Relaxed structures: Pnma Ru2Si(001) on P4/mmm Sr2Nb5O9(001)

3 cells of Ru2Si(001) on 4 of Sr2Nb5O9(001), with [010] along [100]; the film is strained by +4.9% and +3.4% in the plane and −3.8% along its normal. The learned potential PET-MAD placed the film on the substrate, for up to three pairs of terminations. DFT then relaxed up to 6 Å on each side of the interface, with the rest of the substrate held and the rest of the film rigid, and the same atoms of each slab alone.

The interface (20 Nb, 36 O, 48 Ru, 24 Si and 8 Sr atoms), relaxed in r2SCAN+rVV10:
136
Lattice="4.14 0 0 0 16.5601 0 0 0 38.4" pbc="T T F"
O 2.065 0.003 6.805
O 0.001 2.073 6.808
O 2.065 4.143 6.805
O 0.001 6.213 6.808
O 2.065 8.283 6.805
O 0.001 10.353 6.808
O 2.065 12.423 6.805
O 0.001 14.493 6.808
Nb 2.075 2.077 6.926
Nb 2.075 6.217 6.926
Nb 2.075 10.357 6.926
Nb 2.075 14.497 6.926
Nb 0.001 2.069 8.865
Nb 2.073 4.134 8.866
Nb 0.001 6.209 8.865
Nb 2.073 8.274 8.866
Nb 0.001 10.349 8.865
Nb 2.073 12.414 8.866
Nb 0.001 14.489 8.865
Nb 2.073 16.554 8.866
O 0.001 -0.001 8.989
O 0.001 4.139 8.989
O 0.001 8.279 8.989
O 0.001 12.419 8.989
Nb 2.072 2.071 10.905
Nb 2.072 6.21 10.905
Nb 2.072 10.351 10.905
Nb 2.072 14.491 10.905
O 2.07 0 11.055
O 0 2.07 11.055
O 2.07 4.14 11.055
O 0 6.21 11.055
O 2.07 8.28 11.055
O 0 10.35 11.055
O 2.07 12.42 11.055
O 0 14.49 11.055
Sr 0.001 4.094 12.829
Sr 0.001 8.324 12.819
Sr 0.001 16.538 12.807
O 2.071 10.198 12.941
Sr 0.002 12.424 12.88
O 2.072 2.01 12.991
O 2.072 6.32 13.01
O 2.072 14.629 12.993
O 2.072 12.404 14.682
O 2.072 4.192 14.753
O 0.002 2.04 14.922
Nb 2.072 2.055 14.946
Nb 2.072 6.233 14.905
O 0.002 10.355 14.857
Nb 2.072 10.368 14.873
Nb 2.072 14.434 14.933
O 0.002 14.459 14.941
O 0.002 6.229 14.984
O 2.072 8.262 15.05
O 2.072 16.554 15.133
Sr 0.002 4.106 16.553
Sr 0.002 16.527 16.717
O 2.072 2.479 16.821
Sr 0.002 8.202 16.815
O 2.071 10.45 16.767
O 2.072 14.198 16.863
Sr 0.002 12.389 16.973
O 2.072 6.112 17.056
Ru 2.072 10.085 18.701
Si 2.072 5.681 18.773
Ru 2.072 3.15 18.892
Ru 2.072 14.641 18.879
Si 2.072 0.671 19.212
Si 2.072 12.221 19.591
Ru 0.002 4.347 19.661
Ru 0.002 9.55 19.746
Ru 0.002 15.47 19.776
Ru 0.003 6.894 20.097
Ru 0.003 1.504 20.179
Ru 0.002 12.516 20.77
Si 2.073 8.115 20.877
Si 2.073 2.745 21.22
Ru 2.073 5.183 21.219
Ru 2.072 10.543 21.341
Si 2.073 14.019 21.297
Ru 2.072 16.392 21.361
Ru 0.003 3.519 22.247
Ru 0.003 8.668 22.292
Ru 0.003 14.751 22.329
Si 0.003 0.622 22.426
Si 0.003 5.927 22.396
Si 0.002 11.038 22.616
Ru 2.073 7.088 23.205
Ru 2.073 12.635 23.186
Ru 2.073 1.69 23.328
Ru 2.072 4.385 23.905
Ru 2.072 9.905 23.905
Ru 2.072 15.425 23.905
Si 4.139 3.128 24.686
Si 4.139 8.649 24.686
Si 4.139 14.168 24.686
Ru 0.004 0.717 24.846
Ru 0.004 6.237 24.846
Ru 0.004 11.757 24.846
Ru 2.068 2.415 25.863
Ru 2.068 7.935 25.863
Ru 2.068 13.455 25.863
Si 2.074 0.005 26.016
Si 2.074 5.525 26.016
Si 2.074 11.045 26.016
Ru 0.001 4.264 26.8
Ru 0.001 9.784 26.8
Ru 0.001 15.304 26.8
Ru 0 1.523 27.401
Ru 0 7.043 27.401
Ru 0 12.563 27.401
Si 2.072 2.729 28.27
Si 2.072 8.249 28.27
Si 2.072 13.769 28.27
Ru 2.069 5.179 28.455
Ru 2.069 10.7 28.455
Ru 2.069 16.22 28.455
Si 4.139 0.407 29.438
Ru 0.001 3.456 29.377
Si 4.139 5.927 29.438
Ru 0.001 8.976 29.377
Si 4.139 11.447 29.438
Ru 0.001 14.496 29.377
Ru 2.07 1.677 30.469
Ru 2.07 7.197 30.469
Ru 2.07 12.717 30.469
Ru 2.071 4.308 31
Ru 2.071 9.828 31
Ru 2.071 15.348 31
Si 4.135 2.421 31.539
Si 4.135 7.941 31.539
Si 4.135 13.461 31.539
Ru 0.001 5.407 31.636
Ru 0.001 10.927 31.636
Ru 0.001 16.447 31.636

The strained slab of Pnma Ru2Si(001) alone (48 Ru and 24 Si atoms), relaxed in r2SCAN+rVV10:
72
Lattice="4.14 0 0 0 16.5601 0 0 0 25.6" pbc="T T F"
Ru 2.076 3.189 6.455
Ru 2.076 8.708 6.454
Ru 2.076 14.229 6.455
Si 2.077 0.652 6.597
Si 2.076 6.171 6.597
Si 2.076 11.692 6.597
Ru 0.007 4.409 7.185
Ru 0.006 9.928 7.185
Ru 0.007 15.449 7.185
Ru 0.006 1.473 7.681
Ru 0.006 6.993 7.681
Ru 0.006 12.512 7.681
Si 2.077 2.765 8.676
Si 2.077 8.285 8.676
Si 2.077 13.806 8.676
Ru 2.077 5.225 8.768
Ru 2.076 10.745 8.768
Ru 2.077 16.265 8.768
Ru 0.007 3.518 9.698
Ru 0.007 9.038 9.698
Ru 0.007 14.558 9.698
Si 0.007 0.425 9.885
Si 0.007 5.946 9.885
Si 0.006 11.466 9.885
Ru 2.077 1.625 10.73
Ru 2.077 7.145 10.73
Ru 2.077 12.665 10.73
Ru 2.076 4.381 11.354
Ru 2.076 9.902 11.354
Ru 2.076 15.421 11.354
Si 0.003 3.125 12.136
Si 0.003 8.645 12.136
Si 0.003 14.165 12.136
Ru 0.008 0.714 12.296
Ru 0.008 6.234 12.296
Ru 0.008 11.754 12.296
Ru 2.072 2.411 13.312
Ru 2.072 7.931 13.312
Ru 2.072 13.451 13.312
Si 2.078 0.002 13.466
Si 2.078 5.522 13.466
Si 2.078 11.042 13.466
Ru 0.005 4.261 14.25
Ru 0.005 9.781 14.25
Ru 0.005 15.301 14.25
Ru 0.004 1.52 14.85
Ru 0.004 7.04 14.85
Ru 0.004 12.56 14.85
Si 2.076 2.725 15.719
Si 2.076 8.245 15.719
Si 2.076 13.765 15.719
Ru 2.073 5.176 15.904
Ru 2.073 10.696 15.904
Ru 2.073 16.216 15.904
Ru 0.005 3.452 16.826
Ru 0.005 8.972 16.826
Ru 0.005 14.492 16.826
Si 0.003 0.404 16.888
Si 0.003 5.924 16.888
Si 0.003 11.444 16.888
Ru 2.074 1.674 17.919
Ru 2.074 7.194 17.919
Ru 2.074 12.714 17.919
Ru 2.075 4.305 18.45
Ru 2.075 9.825 18.45
Ru 2.075 15.345 18.45
Si 4.139 2.418 18.988
Si 4.139 7.938 18.988
Si 4.139 13.458 18.988
Ru 0.005 5.403 19.086
Ru 0.005 10.923 19.086
Ru 0.005 16.444 19.086

The interface (20 Nb, 36 O, 48 Ru, 24 Si and 8 Sr atoms), relaxed in r2SCAN+rVV10:
136
Lattice="4.14 0 0 0 16.5601 0 0 0 38.4" pbc="T T F"
O 2.045 2.054 6.762
O 2.045 6.194 6.762
O 2.045 10.334 6.762
O 2.045 14.474 6.762
Sr 0.017 0.004 7.099
Sr 0.017 4.144 7.099
Sr 0.017 8.284 7.099
Sr 0.017 12.424 7.099
Nb 2.071 2.069 8.711
O 4.137 2.071 8.709
O 2.075 4.136 8.709
Nb 2.071 6.209 8.711
O 4.137 6.211 8.709
O 2.075 8.276 8.709
Nb 2.071 10.349 8.711
O 4.137 10.351 8.709
O 2.075 12.416 8.709
Nb 2.071 14.489 8.711
O 4.137 14.491 8.709
O 2.075 16.556 8.709
O 2.061 2.063 10.665
O 2.061 6.204 10.665
O 2.061 10.344 10.665
O 2.061 14.484 10.665
Sr 0.005 0.003 10.894
Sr 0.005 4.143 10.894
Sr 0.005 8.284 10.894
Sr 0.005 12.424 10.894
O 4.138 2.062 12.549
O 2.069 16.542 12.531
O 2.069 4.137 12.569
O 4.138 6.215 12.598
O 2.069 8.28 12.603
O 4.138 10.359 12.618
O 4.138 14.442 12.573
O 2.069 12.401 12.659
Nb 2.068 2.065 12.772
Nb 2.068 6.205 12.804
Nb 2.068 10.344 12.824
Nb 2.068 14.465 12.786
Nb 4.139 2.055 14.709
Nb 2.069 16.508 14.677
O 4.139 16.546 14.723
Nb 2.069 4.126 14.752
O 4.139 4.121 14.765
Nb 4.139 6.195 14.755
Nb 2.068 8.279 14.792
O 4.138 8.27 14.835
Nb 4.139 10.35 14.771
O 4.138 12.407 14.82
Nb 4.139 14.472 14.765
Nb 2.068 12.421 14.861
O 2.069 0.009 16.685
O 4.138 2.007 16.729
O 2.07 4.086 16.745
O 4.138 14.498 16.735
O 4.139 6.126 16.807
O 2.069 8.287 16.797
O 4.138 10.417 16.82
O 2.068 12.362 16.895
Nb 2.068 1.94 17.245
Nb 2.069 6.122 17.241
Nb 2.068 10.301 17.312
Nb 2.068 14.595 17.375
Ru 4.139 10.946 18.95
Ru 4.138 5.604 19.025
Ru 2.068 12.684 19.058
Ru 4.138 16.429 19.055
Si 4.139 8.456 19.191
Si 4.138 3.263 19.277
Si 4.138 14.129 19.305
Ru 2.069 1.503 19.476
Ru 2.068 6.955 19.651
Ru 2.068 9.412 20.099
Ru 2.068 4.006 20.369
Ru 2.068 14.928 20.638
Ru 4.138 12.73 21.124
Si 4.139 10.347 21.23
Ru 4.138 2.098 21.277
Si 4.138 5.144 21.303
Ru 4.138 7.575 21.312
Si 4.138 16.287 21.285
Ru 2.068 11.121 22.33
Ru 2.068 0.427 22.374
Si 2.068 2.805 22.45
Ru 2.068 5.959 22.36
Si 2.068 8.35 22.438
Si 2.068 13.443 22.522
Ru 4.139 14.889 23.122
Ru 4.139 3.955 23.306
Ru 4.139 9.412 23.35
Ru 4.138 1.16 23.915
Ru 4.138 6.68 23.915
Ru 4.138 12.2 23.915
Si 2.065 5.424 24.696
Si 2.065 10.944 24.696
Si 2.065 16.464 24.696
Ru 2.069 3.013 24.856
Ru 2.069 8.533 24.856
Ru 2.069 14.053 24.856
Ru 4.133 4.71 25.873
Ru 4.133 10.23 25.873
Ru 4.133 15.75 25.873
Si 4.14 2.301 26.026
Si 4.14 7.821 26.026
Si 4.14 13.341 26.026
Ru 2.067 1.04 26.81
Ru 2.067 6.56 26.81
Ru 2.067 12.08 26.81
Ru 2.065 3.818 27.411
Ru 2.065 9.339 27.411
Ru 2.065 14.859 27.411
Si 4.138 5.024 28.28
Si 4.138 10.544 28.28
Si 4.138 16.064 28.28
Ru 4.134 1.955 28.465
Ru 4.134 7.475 28.465
Ru 4.134 12.995 28.465
Ru 2.067 0.231 29.387
Si 2.065 2.703 29.448
Ru 2.067 5.751 29.387
Si 2.065 8.223 29.448
Ru 2.067 11.271 29.387
Si 2.065 13.743 29.448
Ru 4.135 3.973 30.48
Ru 4.135 9.493 30.48
Ru 4.135 15.013 30.48
Ru 4.136 1.084 31.01
Ru 4.136 6.604 31.01
Ru 4.136 12.124 31.01
Si 2.061 4.716 31.549
Si 2.061 10.237 31.549
Si 2.061 15.757 31.549
Ru 2.067 2.182 31.646
Ru 2.067 7.702 31.646
Ru 2.067 13.222 31.646
